Relaxed structures from a DFT study of an O vacancy in amorphous Ga-Zn oxide (Ga:Zn = 2:1)

They can include metastable forms and reference structures, such as a clean host or a free molecule. Learned potentials proposed many of the starting structures, and made any amorphous part.

A periodic cell (Ga48O95Zn24), relaxed in HSE06:
167
Lattice="12.9388 0 0 0 12.9388 0 0 0 12.9388" pbc="T T T"
Zn 0.537 2.986 0.114
O 1.339 8.816 0.148
O 10.018 12.324 0.167
O 7.494 1.222 0.272
Ga 5.449 4.504 0.282
O 3.788 5.375 0.349
O 8.982 4.752 0.364
O 4.352 8.257 0.375
Zn 3.752 12.679 0.475
Ga 9.152 0.816 0.924
O 7.004 9.38 0.868
Ga 5.218 9.791 0.885
O 11.792 10.076 1.079
O 5.188 2.975 1.226
O 6.155 5.907 1.195
Ga 10.005 6.082 1.16
Ga 1.057 7.38 1.23
O 10.432 2.078 1.387
O 1.888 12.459 1.364
Ga 6.181 1.485 1.543
Ga 4.442 6.827 1.537
O 9.752 7.793 1.744
Ga 10.679 11.534 1.683
O 4.986 0.151 1.823
O 0.555 2.56 1.958
Zn 8.269 8.949 2.245
O 12.147 12.62 2.168
Ga 11.975 1.564 2.254
O 2.579 7.198 2.292
O 12.543 7.423 2.31
Ga 11.243 8.783 2.347
O 10.74 5.004 2.433
O 4.794 9.954 2.642
O 9.181 12.931 2.621
O 9.782 10.263 2.691
Ga 0.872 12.01 2.852
Zn 4.148 3.341 3.009
Zn 6.574 5.509 3.067
Ga 1.773 3.478 3.154
Zn 3.043 10.121 3.248
O 1.146 10.159 3.152
O 6.991 1.461 3.253
O 5.104 6.899 3.287
O 0.979 5.154 3.516
Zn 12.143 5.866 3.53
O 8.262 6.105 3.72
Zn 4.643 12.834 3.741
Ga 7.733 12.755 3.783
O 5.724 4.021 3.925
Ga 9.566 4.843 3.872
Ga 2.049 6.561 3.931
Zn 9.756 1.579 4.029
O 7.519 9.048 4.03
O 11.643 1.752 4.054
Ga 5.921 9.931 4.143
O 11.552 9.14 4.204
O 6.328 11.723 4.234
O 3.216 11.707 4.315
O 8.964 3.25 4.461
Ga 0.381 9.3 4.645
Zn 9.888 10.049 4.599
O 0.784 12.747 4.557
O 4.609 1.626 4.664
Ga 6.287 2.485 4.698
O 1.314 2.815 4.875
O 10.849 5.628 5.014
Ga 4.834 7.15 5.048
Ga 0.138 1.408 5.144
Zn 7.835 7.445 5.065
O 1.12 7.659 5.106
O 8.758 0.378 5.202
O 4.749 9.009 5.281
O 3.244 6.229 5.351
Ga 2.149 11.823 5.81
O 0.901 10.403 6.03
O 6.276 6.725 6.065
O 9.134 10.67 6.165
Zn 3.698 1.673 6.328
O 6.956 2.373 6.417
Zn 8.782 3.172 6.411
Ga 9.951 6.153 6.474
O 9.282 7.886 6.455
Ga 1.165 3.558 6.569
O 8.449 5.079 6.738
Ga 9.05 12.43 6.73
O 2.139 0.522 6.769
O 12.714 2.261 6.821
Ga 2.103 6.609 6.789
O 0.695 5.317 7.044
O 2.907 3.294 7.127
Zn 4.173 9.333 7.134
O 3.479 11.103 7.108
Ga 6.842 5.664 7.448
Ga 9.227 9.413 7.512
O 10.64 12.722 7.526
Zn 0.933 9.375 7.629
O 2.461 8.206 7.691
O 4.873 0.906 7.817
O 9.772 2.394 7.818
O 7.571 12.644 7.837
Ga 6.661 1.35 7.915
Ga 11.41 1.485 7.983
O 10.728 5.652 8.062
O 5.704 4.481 8.265
O 3.091 5.839 8.283
O 12.732 7.801 8.286
Ga 3.86 4.193 8.404
Ga 12.504 6.013 8.409
Ga 4.119 12.261 8.36
Ga 1.517 0.713 8.508
O 4.925 8.206 8.531
O 7.756 9.781 8.544
O 10.662 10.002 8.51
O 12.764 0.169 8.579
O 7.657 6.668 8.809
Ga 11.643 11.646 8.795
O 0.166 10.361 9.125
Ga 3.42 7.445 9.211
Zn 6.685 8.282 9.229
Ga 7.243 11.417 9.207
Ga 9.365 6.154 9.291
O 1.527 2.256 9.517
Ga 11.789 8.86 9.464
O 5.38 11.416 9.456
O 2.66 12.539 9.459
O 7.223 2.045 9.586
Zn 9.466 2.902 9.666
O 11.498 2.222 9.757
O 10.324 7.586 9.889
O 4.103 3.278 10.045
Zn 6.078 3.553 10.009
O 12.858 5.328 10.072
Zn 0.052 3.352 10.25
Zn 1.741 10.954 10.163
O 9.058 4.703 10.373
O 3.183 9.61 10.457
O 10.967 12.207 10.454
O 7.884 12.072 10.757
Ga 2.782 2.294 10.88
O 2.937 6.837 10.886
Ga 4.828 10.35 10.874
O 6.236 9.149 10.962
Ga 11.276 0.936 11.141
Zn 7.803 0.995 11.203
O 11.9 8.967 11.318
Zn 9.547 11.343 11.461
O 9.64 1.83 11.555
O 6.437 4.46 11.669
Ga 10.215 8.043 11.683
O 1.88 3.689 11.778
Ga 8.043 5.324 11.844
Ga 12.369 5.646 11.847
O 0.794 11.355 11.837
O 8.321 7.137 11.863
Ga 2.505 5.423 11.996
Zn 2.911 8.473 12.026
O 9.21 9.542 11.972
O 2.737 0.894 12.098
O 11.982 3.889 12.181
Ga 7.541 8.793 12.17
O 12.723 1.185 12.309
O 11.033 6.63 12.59
Ga 12.896 9.898 12.559
O 4.632 11.046 12.593
Ga 1.143 0.006 12.664
Zn 10.23 3.334 12.826
O 0.948 6.041 12.85

A periodic cell (Ga48O95Zn24), relaxed in r2SCAN:
167
Lattice="12.9388 0 0 0 12.9388 0 0 0 12.9388" pbc="T T T"
Zn 0.532 2.981 0.123
O 1.32 8.822 0.064
O 7.447 1.19 0.187
O 3.851 5.397 0.156
Ga 5.473 4.502 0.273
O 4.29 8.298 0.252
O 9 4.785 0.457
Zn 3.747 12.712 0.528
Ga 9.172 0.872 0.737
O 6.933 9.312 0.877
Ga 5.16 9.789 0.881
O 11.763 10.16 1.044
O 6.14 5.967 1.186
Ga 10.107 6.091 1.225
Ga 1.014 7.416 1.196
O 5.305 3.021 1.315
Ga 4.398 6.84 1.369
O 1.86 12.455 1.404
Ga 6.233 1.469 1.526
O 10.371 2.107 1.476
Ga 10.56 11.571 1.612
O 9.729 7.815 1.674
O 4.948 0.237 1.895
O 0.47 2.54 1.979
O 2.567 7.098 2.125
Zn 8.208 8.869 2.232
O 12.056 12.605 2.246
Ga 11.889 1.522 2.311
O 12.486 7.526 2.251
Ga 11.182 8.869 2.293
O 9.084 12.729 2.283
O 10.877 5.097 2.53
O 9.681 10.232 2.607
O 4.761 9.874 2.66
O 2.94 4.138 2.809
Ga 0.787 11.977 2.842
Zn 6.592 5.546 3.033
O 7.121 1.456 3.214
Zn 4.498 3.212 3.191
O 1.148 10.16 3.196
Ga 1.245 3.568 3.281
O 4.77 6.59 3.294
Zn 3.035 10.153 3.301
Ga 2.691 5.865 3.494
Ga 7.849 12.713 3.628
O 8.284 6.159 3.695
O 0.892 5.279 3.794
Zn 4.722 12.878 3.814
Ga 9.643 4.932 3.891
Zn 12.253 6.364 3.865
O 7.456 9.011 4.024
O 5.993 4.069 4.075
O 11.467 9.311 4.146
O 11.788 1.786 4.152
Ga 5.893 9.968 4.167
O 6.405 11.744 4.191
Zn 9.939 1.744 4.411
O 3.381 11.677 4.428
Zn 9.733 10.086 4.525
O 4.741 1.742 4.646
O 8.998 3.344 4.562
O 0.835 12.661 4.581
Ga 6.577 2.49 4.71
Ga 0.27 9.384 4.685
O 1.45 2.748 4.925
O 8.956 0.252 5.035
O 10.854 5.722 5.098
Ga 4.758 7.162 5.055
Zn 7.809 7.429 5.09
O 0.504 7.627 5.137
Ga 0.289 1.315 5.271
O 3.117 6.28 5.294
O 4.707 9.009 5.295
Ga 2.223 11.772 5.854
O 6.22 6.714 6.043
O 1.015 10.322 6.093
O 9.059 10.655 6.15
Zn 3.782 1.776 6.334
Ga 1.623 6.781 6.27
O 7.164 2.245 6.423
Ga 9.935 6.207 6.548
O 9.221 7.904 6.474
Zn 8.844 3.283 6.555
Ga 1.238 3.576 6.626
O 2.184 0.558 6.71
Ga 9.065 12.419 6.681
O 8.42 5.141 6.762
O 12.796 2.273 6.879
O 0.721 5.314 7.103
O 2.978 3.374 7.186
Zn 4.096 9.199 7.221
O 3.458 11.006 7.211
Ga 6.792 5.682 7.463
Ga 9.177 9.421 7.52
O 10.666 12.753 7.456
O 2.412 7.852 7.58
O 4.916 0.862 7.731
Zn 1.032 9.272 7.721
O 7.614 12.617 7.822
Ga 6.695 1.318 7.931
O 9.872 2.467 7.888
Ga 11.458 1.477 8.042
O 10.7 5.652 8.125
O 5.738 4.389 8.216
O 12.691 7.797 8.309
Ga 4.144 12.25 8.368
O 12.82 0.14 8.497
Ga 1.554 0.765 8.465
Ga 3.843 4.396 8.509
Ga 12.491 6.005 8.45
O 4.822 7.974 8.519
O 7.689 9.735 8.548
O 10.637 10.027 8.476
Ga 11.668 11.641 8.726
O 7.594 6.664 8.851
Ga 3.433 6.801 8.937
O 0.178 10.349 9.105
Ga 7.262 11.394 9.208
Ga 9.315 6.18 9.342
Zn 6.562 8.258 9.251
O 1.522 2.278 9.51
Ga 11.744 8.88 9.461
O 5.41 11.478 9.489
O 2.693 12.627 9.451
O 7.246 2.038 9.576
Zn 9.568 2.928 9.759
O 11.504 2.121 9.86
O 10.259 7.643 9.893
Zn 6.091 3.549 10.005
O 4.133 3.255 10.074
O 12.854 5.278 10.085
Zn 1.717 11.053 10.146
Zn 0.034 3.301 10.303
O 9.105 4.712 10.435
O 10.971 12.193 10.371
O 3.162 9.812 10.505
O 2.775 6.792 10.721
O 7.927 12.065 10.744
Ga 2.796 2.281 10.874
O 6.203 9.203 10.949
Ga 4.814 10.445 10.929
Zn 7.771 0.99 11.153
Ga 11.233 0.826 11.29
O 11.836 9.022 11.312
Zn 9.594 11.299 11.393
O 9.625 1.835 11.673
O 6.505 4.406 11.692
Ga 10.177 8.061 11.711
O 1.848 3.658 11.778
Ga 12.358 5.642 11.848
O 8.291 7.148 11.832
Zn 2.846 8.44 11.822
O 0.734 11.417 11.807
Ga 8.078 5.327 11.908
Ga 2.461 5.414 11.92
O 9.172 9.568 12.027
O 2.734 0.903 12.137
O 11.965 3.887 12.216
Ga 7.496 8.799 12.162
O 12.709 1.192 12.404
Ga 12.877 9.933 12.531
O 11.022 6.632 12.572
Ga 1.144 0.014 12.692
O 4.69 11.145 12.657
O 0.932 6.022 12.848
Zn 10.247 3.382 12.915
O 10.217 12.451 12.918

A periodic cell (Ga48O95Zn24), relaxed in HSE06:
167
Lattice="12.9388 0 0 0 12.9388 0 0 0 12.9388" pbc="T T T"
O 10.19 12.432 0.012
Zn 0.521 2.979 0.119
O 3.852 5.385 0.143
O 1.312 8.799 0.058
O 7.47 1.191 0.206
Ga 5.477 4.5 0.265
O 4.295 8.29 0.264
O 9.011 4.792 0.439
Zn 3.753 12.711 0.525
Ga 9.172 0.845 0.78
O 6.942 9.307 0.868
Ga 5.172 9.777 0.881
O 11.768 10.151 1.046
O 6.124 5.954 1.195
Ga 10.11 6.094 1.217
Ga 1.014 7.396 1.189
O 5.317 3.018 1.302
Ga 4.393 6.823 1.366
O 1.862 12.47 1.403
Ga 6.245 1.473 1.532
O 10.377 2.088 1.471
Ga 10.574 11.561 1.626
O 9.738 7.812 1.685
O 4.951 0.255 1.889
O 0.461 2.547 1.98
O 2.565 7.071 2.112
O 12.493 7.521 2.248
Zn 8.219 8.883 2.229
O 12.069 12.598 2.241
Ga 11.895 1.512 2.309
Ga 11.191 8.861 2.291
O 9.098 12.731 2.333
O 10.861 5.101 2.527
O 9.697 10.231 2.618
O 4.772 9.882 2.655
O 2.936 4.13 2.82
Ga 0.802 11.982 2.844
Zn 6.588 5.533 3.04
O 7.111 1.453 3.23
Zn 4.497 3.2 3.172
O 1.162 10.169 3.198
Ga 1.241 3.569 3.279
O 4.756 6.584 3.295
Zn 3.05 10.156 3.314
Ga 2.694 5.858 3.494
O 8.274 6.149 3.706
Ga 7.843 12.718 3.657
O 0.896 5.277 3.788
Zn 4.725 12.873 3.807
Ga 9.646 4.942 3.896
Zn 12.263 6.367 3.87
O 7.452 9.006 4.017
O 11.78 1.757 4.145
O 5.985 4.049 4.068
O 11.489 9.303 4.139
Ga 5.899 9.961 4.16
O 6.405 11.737 4.191
Zn 9.93 1.742 4.399
O 3.373 11.686 4.426
Zn 9.774 10.082 4.539
O 9.032 3.356 4.58
O 0.838 12.669 4.577
O 4.727 1.734 4.651
Ga 6.541 2.477 4.726
Ga 0.288 9.384 4.677
O 1.428 2.756 4.922
Ga 4.755 7.155 5.05
O 8.935 0.27 5.062
O 10.846 5.751 5.093
Zn 7.803 7.432 5.09
O 0.521 7.634 5.143
Ga 0.281 1.317 5.263
O 3.113 6.284 5.29
O 4.71 9.001 5.282
Ga 2.224 11.775 5.854
O 6.212 6.711 6.04
O 1.015 10.328 6.085
O 9.081 10.665 6.152
Zn 3.77 1.771 6.346
Ga 1.628 6.776 6.274
O 7.143 2.253 6.433
Ga 9.93 6.221 6.545
O 9.218 7.917 6.476
Zn 8.826 3.294 6.563
Ga 1.229 3.574 6.624
O 2.178 0.551 6.714
Ga 9.059 12.423 6.693
O 8.419 5.157 6.773
O 12.79 2.27 6.869
O 0.717 5.314 7.103
O 2.968 3.381 7.18
Zn 4.092 9.198 7.204
O 3.463 11.008 7.202
Ga 6.79 5.694 7.466
Ga 9.176 9.432 7.521
O 10.643 12.761 7.488
O 2.403 7.854 7.578
O 4.909 0.85 7.73
Zn 1.012 9.273 7.708
O 7.603 12.619 7.821
Ga 6.68 1.314 7.936
O 9.879 2.485 7.89
Ga 11.454 1.482 8.033
O 10.698 5.678 8.118
O 5.733 4.411 8.222
O 12.688 7.801 8.318
Ga 12.487 6.013 8.448
Ga 4.139 12.242 8.37
O 12.81 0.138 8.476
Ga 1.546 0.748 8.465
Ga 3.839 4.399 8.501
O 4.813 7.982 8.514
O 7.686 9.75 8.538
O 10.635 10.032 8.481
Ga 11.661 11.647 8.742
O 7.595 6.68 8.844
Ga 3.428 6.81 8.935
O 0.172 10.352 9.103
Zn 6.553 8.272 9.242
Ga 7.254 11.401 9.207
Ga 9.311 6.196 9.333
O 2.683 12.609 9.44
O 1.532 2.26 9.504
Ga 11.744 8.888 9.462
O 5.405 11.479 9.494
O 7.203 2.021 9.585
O 11.531 2.13 9.845
Zn 9.607 2.951 9.76
O 10.262 7.647 9.892
Zn 6.078 3.55 10.005
O 4.121 3.262 10.07
O 12.838 5.281 10.08
Zn 1.716 11.04 10.157
Zn 0.06 3.311 10.29
O 9.102 4.728 10.418
O 10.986 12.199 10.393
O 3.171 9.815 10.527
O 2.778 6.784 10.722
O 7.931 12.069 10.733
Ga 2.796 2.279 10.869
Ga 4.82 10.447 10.937
O 6.208 9.207 10.951
Zn 7.786 0.993 11.155
Ga 11.247 0.85 11.267
O 11.838 9.024 11.31
Zn 9.587 11.312 11.407
O 9.638 1.838 11.64
O 6.51 4.414 11.691
Ga 10.182 8.062 11.704
O 1.839 3.654 11.764
Ga 12.352 5.635 11.846
O 8.293 7.148 11.83
Zn 2.854 8.431 11.827
O 0.747 11.403 11.826
Ga 8.085 5.33 11.896
Ga 2.46 5.407 11.914
O 9.175 9.562 12.013
O 2.736 0.9 12.126
O 11.958 3.887 12.218
Ga 7.504 8.798 12.155
O 12.713 1.184 12.395
Ga 12.88 9.921 12.535
O 11.026 6.637 12.568
Ga 1.149 0.011 12.688
O 4.702 11.137 12.666
O 0.93 6.01 12.838
Zn 10.24 3.366 12.918
